Relaxed surfaces of Cs2Ta2Te3S3 (C2)

Miller indices refer to the conventional cell with roughly a = 13.6 Å, b = 7.9 Å, c = 12.0 Å, beta = 93.2°. A slab's termination, or an adsorbate's site, needn't be the most stable one. Unless it was free, the lattice is the bulk crystal's, which may come from another functional.

A (110) slab (8 Cs, 12 S, 8 Ta and 12 Te atoms), relaxed in r2SCAN+rVV10 with the first 16 atoms held:
40
Lattice="7.8727 0 0 -0.5786 11.9981 0 0 0 28.0088" pbc="T T F"
Ta 5.48 8.801 11.033
Ta 4.9 11.883 11.266
Te 7.626 4.267 11.591
S 3.81 4.431 11.826
S 3.428 10.197 11.817
S 6.823 10.53 12.034
Cs 1.671 1.222 12.8
S 5.347 7.277 12.802
S 5.684 1.51 12.887
Cs 1.751 7.319 12.974
Cs 5.435 4.294 15.035
Te 1.396 4.124 15.247
Cs 5.477 10.39 15.276
Te 1.529 10.566 15.51
Te -0.324 7.352 16.22
Te 3.419 0.939 16.341
Te 5.415 4.301 8.386
Cs 1.648 4.352 8.488
Te 5.463 10.749 8.639
Cs 1.554 10.559 8.879
Te 3.728 7.538 9.307
Te 7.342 1.125 9.444
Te -0.316 7.554 9.771
S 3.793 1.267 10.065
Ta 5.487 5.896 10.744
Ta 5.325 2.987 10.771
Te 3.516 7.406 16.564
S 7.708 1.068 16.849
Ta 1.306 2.795 17.632
Ta 1.504 5.701 17.602
Ta 1.46 8.616 17.902
Ta 0.915 11.695 18.12
Te 3.636 4.06 18.454
S 7.259 10.016 18.578
S -0.192 4.252 18.661
S 2.779 10.336 18.941
Cs 5.602 0.972 19.595
S 1.353 7.077 19.644
Cs 5.606 7.129 19.636
S 1.653 1.342 19.717

A (100) slab (8 Cs, 12 S, 8 Ta and 12 Te atoms), relaxed in r2SCAN+rVV10 with the first 16 atoms held:
40
Lattice="7.9251 0 0 0 12.0121 0 0 0 28.0851" pbc="T T F"
Te 5.699 0.394 11.471
S 1.955 6.632 11.614
S 1.911 0.855 11.709
Te 5.703 6.822 11.986
S 3.44 9.81 12.636
Cs 7.923 3.648 12.692
Te 4.075 3.516 12.845
Cs 7.884 9.735 13.103
Cs 3.922 0.381 14.982
Te 0.113 6.6 15.24
S 7.402 0.306 15.449
Cs 3.961 6.467 15.393
Te 1.74 3.294 16.099
S 5.874 9.261 16.376
S 5.917 3.484 16.471
Te 1.736 9.721 16.614
Cs 0.048 0.904 8.427
Te 4.015 7.017 8.424
S 3.44 0.67 8.676
Cs 7.919 6.77 8.782
Te 5.622 3.709 9.173
S 1.84 9.643 9.642
S 1.92 3.85 9.733
Te 5.66 10.113 9.781
Ta 3.608 2.35 10.386
Ta 3.761 5.252 10.63
Ta 3.143 11.246 10.639
Ta 3.588 8.152 10.899
Ta 7.55 1.964 17.186
Ta 7.106 10.882 17.446
Ta 7.723 4.863 17.455
Ta 7.571 7.766 17.699
Te 1.697 0.003 18.304
S 5.803 0.473 18.443
S 5.883 6.266 18.352
Te 1.66 6.407 18.912
Cs 3.956 3.346 19.303
S 7.403 9.446 19.409
Te 0.052 3.099 19.661
Cs 4.011 9.212 19.658

A (11-1) slab (8 Cs, 12 S, 8 Ta and 12 Te atoms), relaxed in r2SCAN+rVV10 with the first 11 atoms held:
40
Lattice="7.8727 0 0 3.3051 13.6468 0 0 0 28.2892" pbc="T T F"
Te 9.269 7.626 11.759
Ta 9.373 10.172 12.998
S 9.23 12.394 14.081
Cs 5.635 12.516 14.208
Te 3.419 5.419 14.303
Ta 9.203 7.666 14.481
Te 3.637 9.183 14.543
Cs 6.056 2.681 14.66
S 7.713 5.79 14.705
S 7.694 9.443 14.664
Te 2.107 2.951 14.774
Te 7.609 5.263 7.644
Te 7.534 2.425 8.012
Cs 9.77 9.029 8.466
S 4.026 2.758 8.747
Te 9.422 13.217 8.741
Ta 5.406 4.553 9.047
S 4.151 6.378 9.11
Cs 5.483 13.5 9.169
Ta 5.912 1.742 10.343
Te 7.52 10.84 11.017
Cs 1.761 4.017 11.06
S 6.124 4.086 11.195
Te 3.568 11.033 11.284
S 4.222 0.89 11.719
Ta 9.355 12.786 11.747
S 7.668 1.027 11.771
Cs 5.61 7.532 12.033
Ta 1.48 5.211 16.478
Te 0.224 0.375 16.692
S 9.582 7.484 17.022
Te 4.14 0.737 17.294
Cs 5.559 7.139 17.39
Ta 1.821 2.636 17.611
S 7.696 3.989 17.625
Cs 9.311 10.944 17.695
S 3.331 4.438 17.857
Ta 5.333 13.556 18.557
Te 5.367 11.03 19.163
S 1.613 1.742 19.894

A (111) slab (8 Cs, 12 S, 8 Ta and 12 Te atoms), relaxed in r2SCAN+rVV10 with the first 12 atoms held:
40
Lattice="7.8727 0 0 3.4103 13.9809 0 0 0 28.0785" pbc="T T F"
Ta 5.319 0.832 12.391
Cs 5.081 12.283 13.292
Te 3.665 5.492 13.4
S 9.095 12.492 13.508
Te 7.626 1.55 13.728
Te 7.544 5.333 13.744
Ta 5.49 3.384 13.794
S 3.81 1.578 14.014
Cs 9.466 8.603 14.065
Te 5.517 8.643 14.355
Ta 5.48 5.776 15.462
S 5.347 3.581 16.258
Te 9.063 11.11 8.093
Cs 5.222 11.515 8.753
S 9.138 7.146 9.713
Ta 9.115 9.353 10.032
Te 10.806 13.927 10.435
Cs 5.624 7.054 10.766
S 7.191 13.643 10.803
Te 5.325 3.161 10.938
Cs 1.48 3.382 10.991
S 2.978 10.2 11.246
Ta 8.984 12.169 11.208
S 7.36 10.115 11.303
Te 6.901 10.423 16.333
Cs 1.577 3.636 16.655
S 3.421 6.672 16.723
Cs 5.54 0.066 16.825
S 3.281 10.13 16.818
Te 4.934 13.602 16.803
Ta 5.022 8.337 17.126
S 6.86 6.717 17.164
Ta 4.922 11.025 18.266
Cs 9.153 8.568 19.192
S 5.325 8.923 19.397
Ta 4.591 13.883 19.385
Te 7.344 11.955 19.512
Te 7.519 1.908 19.738
S 3.515 11.933 20.021
Te 3.506 0.517 20.557

A (11-1) slab (8 Cs, 12 S, 8 Ta and 12 Te atoms), relaxed in r2SCAN+rVV10 with the first 11 atoms held:
40
Lattice="7.8727 0 0 3.3051 13.6468 0 0 0 28.8184" pbc="T T F"
Ta 5.49 6.905 12.903
S 5.347 9.126 13.986
Cs 9.624 9.249 14.113
Te 7.408 2.152 14.208
Ta 5.319 4.399 14.386
Te 7.626 5.915 14.448
S 3.829 2.522 14.61
S 3.81 6.176 14.569
Cs 5.477 13.06 14.565
Te 9.401 13.33 14.679
Ta 5.478 1.961 16.365
Te 6.042 12.471 7.909
Te 5.216 9.875 8.671
Cs 9.207 10.208 8.996
Ta 5.405 12.35 10.548
Te 3.668 7.637 10.856
Cs 5.79 0.712 11.089
S 2.062 0.854 11.106
Te 7.565 7.787 11.219
Te 5.438 4.372 11.619
Ta 5.491 9.469 11.666
S 3.644 11.341 11.658
S 7.171 11.392 11.661
Cs 1.707 4.309 11.809
Te 7.523 10.861 16.77
S 5.692 4.203 16.906
Te 3.522 11.161 17.157
Te 9.564 7.577 17.437
Cs 1.697 3.818 17.547
S 3.887 0.749 17.563
Cs 5.531 7.665 17.59
Ta 9.222 12.896 17.634
S 7.325 1.203 17.751
Ta 9.357 10.304 18.759
S 9.107 12.363 19.943
Ta 9.236 7.609 20.035
S 7.532 9.164 20.108
Cs 5.568 12.312 20.083
Te 3.403 9.153 20.687
S 8.918 5.577 20.809

A (11-1) slab (12 Cs, 18 S, 12 Ta and 18 Te atoms), relaxed in r2SCAN+rVV10 with the first 11 atoms held:
60
Lattice="7.8727 0 0 3.3051 13.6468 0 0 0 34.8368" pbc="T T F"
Ta 5.478 1.961 16.365
Te 7.549 10.906 16.905
Cs 1.671 3.887 17.022
S 5.684 4.18 16.953
Te 3.556 11.12 17.217
Cs 5.435 7.667 17.414
S 4.007 0.779 17.687
S 7.401 1.176 17.709
Te 9.269 7.626 17.683
Ta 9.364 12.825 17.71
Ta 9.373 10.172 18.921
Te 5.896 12.526 7.902
Te 5.304 9.844 8.577
Cs 9.283 10.201 8.928
Ta 5.459 12.409 10.566
Te 3.765 7.58 10.755
Cs 5.885 0.688 11.077
S 2.153 0.888 11.191
Te 7.673 7.781 11.209
Ta 5.557 9.458 11.514
Te 5.559 4.363 11.631
S 3.689 11.351 11.585
S 7.24 11.382 11.586
Cs 1.765 4.356 11.904
Ta 5.552 6.942 12.857
S 5.365 9.172 13.845
Te 7.421 2.105 14.214
Cs 9.701 9.295 14.181
Ta 5.355 4.412 14.379
S 3.793 6.155 14.423
Te 7.587 6.019 14.544
S 3.851 2.56 14.574
Cs 5.495 13.073 14.674
Te 9.366 13.294 14.712
S 9.214 12.393 19.993
Cs 5.584 12.543 20.108
Te 3.301 5.498 20.319
Ta 9.011 7.642 20.449
Te 3.553 9.087 20.495
S 7.59 9.486 20.476
Cs 5.942 2.718 20.568
S 7.525 5.835 20.594
Te 1.986 2.986 20.681
Ta 1.346 5.176 22.428
Te 7.954 0.429 22.779
S 9.357 7.446 22.949
Te 3.962 0.79 23.16
Te 5.473 10.818 23.423
S 7.574 3.949 23.531
Ta 1.756 2.465 23.642
Cs 5.43 7.046 23.569
Cs 9.301 10.895 23.578
S 3.109 4.468 23.877
Ta 5.235 13.531 24.757
S 1.658 1.933 25.951
Ta 5.143 10.832 26.023
Cs 6.008 1.891 26.106
S 3.426 12.371 26.111
Te 7.169 12.392 26.68
S 4.836 8.797 26.793

A (31-2) slab (16 Cs, 24 S, 16 Ta and 24 Te atoms), relaxed in r2SCAN+rVV10 with the first 31 atoms held:
80
Lattice="14.0413 0 0 0.3834 13.6911 0 0 0 30.0709" pbc="T T F"
Ta 7.764 3.823 12.375
Ta 1.011 10.407 12.853
Cs 6.408 8.058 13.236
S 3.269 9.657 13.218
Te 6.072 1.446 13.34
Te 9.781 2.157 13.259
Te 9.977 9.379 13.326
Cs 13.491 0.97 13.467
Te 3.364 2.276 13.457
Te 13.881 8.028 13.468
Ta 12.476 10.37 14.219
Ta 5.432 4.039 14.473
Cs 10.967 5.743 14.806
Te 0.571 4.36 14.917
S 7.637 4.586 14.859
S 0.56 11.441 14.901
Cs 4.414 12.414 15.07
S 11.372 12.415 15.074
S 3.936 5.654 15.154
S 7.826 11.644 15.497
Ta 10 10.641 15.738
Ta 2.864 3.535 16.216
Cs 8.261 1.186 16.6
S 5.122 2.785 16.582
Te 12.017 8.975 16.622
Te 11.83 2.507 16.689
Te 8.309 8.265 16.704
Te 1.693 1.155 16.832
Cs 1.686 7.789 16.831
Te 5.6 9.095 16.821
Ta 0.288 3.498 17.583
Te 11.035 4.67 8.304
Cs 0.701 12.923 8.572
S 3.956 11.893 8.828
S 7.473 12.759 8.872
Te 7.227 8.808 8.999
S 0.964 3.037 9.176
Ta 6.059 11.193 9.47
Ta 12.844 3.34 9.695
Te 4.481 8.349 9.688
Cs 4.314 1.52 9.783
Te 7.814 2.79 9.827
Te 11.502 1.114 9.986
Te 1.39 9.21 10.058
Cs 11.625 7.756 10.365
Ta 10.146 3.585 10.928
Ta 3.428 10.662 11.065
Cs 2.222 5.629 11.644
Te 12.716 11.278 11.603
S 2.094 12.466 11.722
S 12.503 4.288 11.753
S 9.222 5.622 11.84
S 5.758 11.307 11.759
Cs 9.101 12.668 11.876
S 5.561 4.813 12.134
Ta 7.66 10.871 17.831
Te 2.614 11.091 18.049
S 9.892 11.41 18.21
S 6.068 12.585 18.245
S 2.445 4.538 18.291
S 9.627 4.735 18.334
S 13.256 5.606 18.281
Cs 13.135 12.629 18.265
Cs 6.097 5.584 18.356
Ta 11.879 3.861 19.043
Ta 5.224 10.558 19.251
Cs 3.796 1.207 19.917
S 7.315 9.779 19.99
Te 13.881 2.297 20.114
Cs 10.45 8.338 20.139
Te 3.917 8.043 20.292
Te 10.463 1.629 20.524
Te 7.709 2.132 20.547
Ta 9.299 4.382 20.584
Ta 2.643 10.3 20.555
S 11.459 5.036 21.227
S 7.942 5.964 21.304
S 4.355 11.651 21.328
Cs 0.758 6.083 21.355
Te 14.26 10.118 21.451

A (20-3) slab (16 Cs, 24 S, 16 Ta and 24 Te atoms), relaxed in r2SCAN+rVV10 with the first 31 atoms held:
80
Lattice="7.9251 0 0 -3.9625 23.0966 0 0 0 30.8239" pbc="T T F"
Cs 3.961 7.59 12.437
Ta 3.168 17.283 13.044
Ta 3.587 1.237 13.717
Cs -0.002 3.88 13.652
Te -2.226 16.012 13.673
Te 4.075 3.952 13.841
S 5.917 10.147 14.045
S 1.911 15.586 13.968
Te 1.74 10.564 14.052
Cs 3.922 21.645 14.08
S -0.523 22.021 14.366
Ta -0.197 8.641 14.811
S 3.44 18.358 15.255
Cs -0.041 18.735 15.541
Te 1.74 6.719 15.569
S 5.917 7.136 15.576
S 1.911 1.697 15.654
Te 4.075 13.331 15.78
Te 5.699 1.271 15.948
Ta 3.587 16.046 15.904
Cs -0.002 13.403 15.969
Ta 3.168 0 16.577
Ta -0.376 7.051 17.249
Cs 3.961 9.693 17.185
Te 1.736 21.826 17.206
Te 0.113 9.766 17.374
S -2.051 21.4 17.5
Cs 3.922 4.362 17.613
S 1.955 15.961 17.578
Te -2.222 16.378 17.585
S -0.523 4.738 17.899
S 3.008 5.657 7.178
Te 0.936 11.533 8.029
Cs 0.19 7.412 8.466
Te 3.734 1.729 8.559
S 5.284 12.97 8.843
Ta 3.528 4.351 8.876
S 0.78 18.737 8.894
Cs -0.129 1.813 8.963
Te 4.374 20.213 9.563
Ta -1.091 11.732 9.793
Cs -0.78 15.782 9.95
Te 5.736 4.793 10.251
Te 1.861 10.257 10.334
Ta 2.454 18.536 10.299
S 5.976 9.702 10.391
S 1.997 4.44 10.579
S 2.805 16.3 10.717
Cs -0.314 21.49 10.661
Ta 3.779 2.781 11.38
S -0.591 12.629 11.862
Te -2.477 18.575 11.934
Te 5.78 0.986 11.989
S 1.979 1.281 11.986
Cs 3.638 13.09 11.991
Te 0.005 7.415 12.327
Ta -0.353 10.129 12.348
S 1.733 19.169 12.418
Ta 3.781 14.524 18.235
S 3.451 1.156 18.776
S 2.036 12.818 19.02
Ta -0.361 21.932 19.146
S 5.973 7.586 19.259
Te -2.145 12.562 19.349
Te 0.157 19.049 19.331
Cs -0.092 1.442 19.449
Te 1.865 7.127 19.377
Cs 3.925 19.174 19.611
Ta 6.91 5.628 19.979
Ta 3.554 12.925 20.729
S 5.445 4.272 20.87
S -2.075 21.697 20.923
Te 3.687 15.549 21.046
Cs -0.238 15.619 21.01
Cs 0.144 9.937 21.26
Te 1.65 22.129 21.356
Ta -0.289 20.386 21.575
Te 1.047 5.811 21.694
S 3.077 11.592 22.414
Te -0.686 18.746 23.487

A (20-3) slab (24 Cs, 36 S, 24 Ta and 36 Te atoms), relaxed in r2SCAN+rVV10 with the first 32 atoms held:
120
Lattice="7.9251 0 0 -3.9625 23.0966 0 0 0 37.8889" pbc="T T F"
Cs -0.002 13.403 15.969
Ta 3.168 0 16.577
Ta -0.376 7.051 17.249
Cs 3.961 9.693 17.185
Te 1.736 21.826 17.206
Te 0.113 9.766 17.374
S -2.051 21.4 17.5
Cs 3.922 4.362 17.613
S 1.955 15.961 17.578
Te -2.222 16.378 17.585
S -0.523 4.738 17.899
Ta 3.765 14.455 18.343
S 3.44 1.076 18.787
Cs -0.041 1.452 19.074
Te 5.703 12.532 19.101
S 1.955 12.95 19.108
S 5.874 7.51 19.186
Te 0.113 19.144 19.312
Ta -0.376 21.859 19.437
Te 1.736 7.084 19.481
Cs 3.961 19.217 19.501
Ta -0.794 5.814 20.109
Te 1.736 4.543 20.738
Cs -0.002 15.507 20.717
Ta 3.587 12.865 20.782
Te 4.075 15.58 20.906
S 5.874 4.117 21.032
Cs -0.041 10.175 21.145
S -2.008 21.774 21.11
Te 1.74 22.192 21.117
S 3.44 10.552 21.431
Ta -0.197 20.269 21.875
S 2.91 5.568 7.156
Te 0.92 11.557 8.031
Cs 0.201 7.445 8.492
Te 3.679 1.688 8.627
Ta 3.455 4.312 8.881
S 5.258 13.003 8.862
Cs -0.17 1.786 9.018
S 0.804 18.793 9.03
Ta -1.109 11.763 9.793
Te 4.261 20.456 9.788
Cs -0.745 15.828 10.014
Te 5.676 4.796 10.209
S 5.99 9.703 10.355
Te 1.869 10.325 10.363
Ta 2.45 18.587 10.475
S 1.947 4.437 10.602
Cs -0.274 21.551 10.738
S 2.84 16.374 10.825
Ta 3.737 2.798 11.457
S -0.635 12.626 11.877
Te -2.53 18.733 11.926
Cs 3.617 13.17 12.026
Te 5.771 1.089 12.083
S 1.977 1.316 12.109
Te -0.131 7.369 12.337
Ta -0.333 10.096 12.297
Cs 3.904 7.602 12.387
S 1.676 19.201 12.568
Ta 3.235 17.393 13.299
Te -2.314 16.088 13.616
Cs -0.063 3.923 13.801
Te 4.021 4.107 13.822
Ta 3.589 1.358 13.878
Te 1.82 10.408 13.935
S 1.918 15.629 13.996
Cs 3.924 21.694 13.99
S 5.989 10.243 14.052
S -0.525 22.084 14.345
Ta -0.254 8.667 14.8
S 3.382 18.431 15.41
Cs -0.229 18.769 15.515
Te 1.739 6.75 15.572
S 5.908 7.116 15.59
S 1.927 1.781 15.712
Te 4.014 13.275 15.825
Ta 3.585 15.989 15.89
Te 5.73 1.283 15.968
S -0.505 6.908 22.309
S -1.836 18.635 22.611
Cs 3.931 7.278 22.665
S 1.934 13.359 22.697
Te 1.918 18.559 22.705
Te 0.1 1.814 22.852
Ta -0.362 4.565 22.876
Cs 3.923 1.964 23.043
Te -2.209 12.882 23.056
Ta 3.206 11.625 23.614
S 1.899 9.783 24.356
Te 5.701 10.327 24.44
Ta -0.229 18.785 24.36
Cs 3.955 21.408 24.377
Te -0.11 21.522 24.365
S 5.888 4.521 24.563
Te 1.744 4.843 24.7
Cs 3.721 15.849 24.692
S -0.374 16.254 24.739
Ta -0.262 3.09 25.264
S 3.253 12.685 25.86
S 5.978 1.277 25.954
Ta 3.424 10.359 26.143
S -1.877 19.053 26.284
Te 1.951 18.704 26.361
Te 1.758 1.173 26.539
Te 3.965 7.477 26.469
Cs -0.187 7.629 26.47
Cs -0.209 12.962 26.578
Ta -0.929 17.036 26.836
S -2.39 15.674 27.735
Ta 7.362 1.474 27.761
S 1.642 10.156 27.863
Te -0.556 4.101 28.066
Cs 0.069 21.463 28.237
Cs 3.428 4.197 28.373
Te 5.337 10.616 28.477
Ta 3.404 8.88 28.642
Te 1.086 17.289 28.603
S 6.824 0.146 29.435
Te 2.926 7.365 30.635

A (313) slab (16 Cs, 24 S, 16 Ta and 24 Te atoms), relaxed in r2SCAN+rVV10 with the first 28 atoms held:
80
Lattice="13.6965 0 0 6.6063 17.2439 0 0 0 27.1062" pbc="T T F"
Ta 17.261 17.177 11.646
Te 2.776 2.436 11.777
S 12.641 11.187 11.87
Cs 5.714 11.041 12.132
Ta 4.038 4.791 12.299
S 4.798 7.246 12.704
Cs 7.894 16.161 12.726
S 11.859 7.871 12.836
Te 14.959 16.12 12.914
Cs 12.866 3.638 13.169
Ta 11.068 10.182 13.221
S 5.85 3.852 13.441
S 9.805 12.3 13.419
Te 8.494 8.92 13.665
S 11.785 0.135 13.84
Cs 15.113 8.786 13.79
Te 16.127 12.466 13.766
Ta 17.37 15.275 13.855
Te 4.707 0.104 14.047
Ta 3.837 2.761 14.384
Te 2.43 5.198 14.506
Te 9.655 5.264 14.515
S 5.823 14.015 14.607
Cs 12.593 13.869 14.87
Ta 10.917 7.619 15.036
S 11.677 10.075 15.441
Cs 8.166 1.745 15.464
S 5.041 10.699 15.573
Te 9.663 1.896 7.582
Te 16.315 7.408 7.692
S 17.503 11.513 7.796
Te 10.124 16.663 8.056
Te 11.401 12.193 8.347
Cs 1.401 3.371 8.438
Ta 3.803 9.516 8.721
Te 16.422 16.708 8.995
Ta 10.346 14.426 9.311
S 5.765 8.527 9.466
Cs 12.907 8.548 9.495
S 11.663 4.587 9.708
Ta 10.918 2.507 9.86
Cs 14.931 13.045 9.882
S 4.895 5.013 9.994
Te 8.082 13.422 10.122
Cs 6.132 0.819 10.374
Ta 3.94 7.114 10.517
S 12.634 1.187 10.662
S 16.418 9.54 10.732
Te 9.306 9.769 10.848
Cs 8.146 6.09 10.969
Te 15.27 6.031 11.155
Ta 10.548 12.203 11.185
Te 18.148 14.652 11.21
S 11.501 14.559 11.294
Te 9.196 2.412 11.848
Te 1.471 1.655 15.543
Ta 17.721 13.137 15.854
Cs 5.94 6.675 15.969
S 16.633 15.217 16.192
Te 9.255 15.125 16.287
S 12.714 6.735 16.379
Ta 3.837 0.775 16.499
Cs 8.236 11.652 16.497
Te 15.362 11.461 16.557
S 4.849 2.891 16.655
Ta 10.901 5.334 16.86
Te 11.776 2.922 17.167
Te 9.262 8.1 17.268
S 12.431 16.631 17.421
Cs 19.643 16.467 17.549
Ta 4.568 10.74 17.816
Cs 15.289 4.347 18.102
S 18.488 13.024 18.19
Ta 10.586 15.766 18.451
Te 15.984 9.608 18.736
S 6.196 9.683 18.834
S 2.857 0.513 18.855
Cs 12.206 10.916 18.869
Te 9.399 5.853 18.992
S 10.868 14.073 19.859
